Relaxed crystal structures

NaLiBa2H6 (Pmmn), relaxed in r2SCAN:
{"group": "Pmmn", "origin": 2, "cell": {"a": 4.185, "b": 11.646, "c": 7.106}, "sites": [["Na", "2a", 0.25, 0.25, 0.2435], ["Li", "2b", 0.25, 0.75, 0.4327], ["Ba", "4e", 0.25, 0.0647, 0.7502], ["H", "2a", 0.25, 0.25, 0.5535], ["H", "2b", 0.25, 0.75, 0.1692], ["H", "4e", 0.25, 0.0724, 0.1312], ["H", "4e", 0.25, 0.5967, 0.4904]]}

NaLiBa2H6 (P4/mmm), relaxed in r2SCAN:
{"group": "P4/mmm", "cell": {"a": 4.134, "c": 8.204}, "sites": [["Li", "1a", 0, 0, 0], ["Na", "1b", 0, 0, 0.5], ["Ba", "2h", 0.5, 0.5, 0.2434], ["H", "2f", 0, 0.5, 0], ["H", "2e", 0, 0.5, 0.5], ["H", "2g", 0, 0, 0.2322]]}

NaLiBa2H6 (R-3m), relaxed in r2SCAN:
{"group": "R-3m", "cell": {"a": 5.808, "c": 28.721}, "sites": [["Li", "3a", 0, 0, 0], ["Li", "3b", 0, 0, 0.5], ["Na", "6c", 0, 0, 0.4123], ["Ba", "6c", 0, 0, 0.1276], ["Ba", "6c", 0, 0, 0.2904], ["H", "18h", 0.1711, -0.1711, 0.4611], ["H", "18h", 0.1751, -0.1751, 0.6278]]}

NaLiBa2H6 (P-6m2), relaxed in r2SCAN:
{"group": "P-6m2", "cell": {"a": 5.811, "c": 9.536}, "sites": [["Na", "2h", "1/3", "2/3", 0.1377], ["Li", "2i", "2/3", "1/3", 0.3694], ["Ba", "1e", "2/3", "1/3", 0], ["Ba", "1d", "1/3", "2/3", 0.5], ["Ba", "2g", 0, 0, 0.2565], ["H", "3j", 0.1542, -0.1542, 0], ["H", "3k", 0.8319, -0.8319, 0.5], ["H", "6n", 0.5091, -0.5091, 0.2598]]}

NaLiBa2H6 (P4mm), relaxed in r2SCAN:
{"group": "P4mm", "cell": {"a": 4.052, "c": 9.891}, "sites": [["H", "2c", 0.5, 0, 0], ["Ba", "1b", 0.5, 0.5, 0.1748], ["H", "1a", 0, 0, 0.1968], ["Li", "1a", 0, 0, 0.3805], ["H", "2c", 0.5, 0, 0.4111], ["Na", "1b", 0.5, 0.5, 0.5219], ["H", "1b", 0.5, 0.5, 0.7464], ["Ba", "1a", 0, 0, 0.8534]]}

NaLiBa2H6 (P4/mmm), relaxed in r2SCAN:
{"group": "P4/mmm", "cell": {"a": 5.808, "c": 4.136}, "sites": [["Li", "1a", 0, 0, 0], ["Na", "1c", 0.5, 0.5, 0], ["Ba", "2e", 0, 0.5, 0.5], ["H", "1b", 0, 0, 0.5], ["H", "1d", 0.5, 0.5, 0.5], ["H", "4j", 0.2369, 0.2369, 0]]}
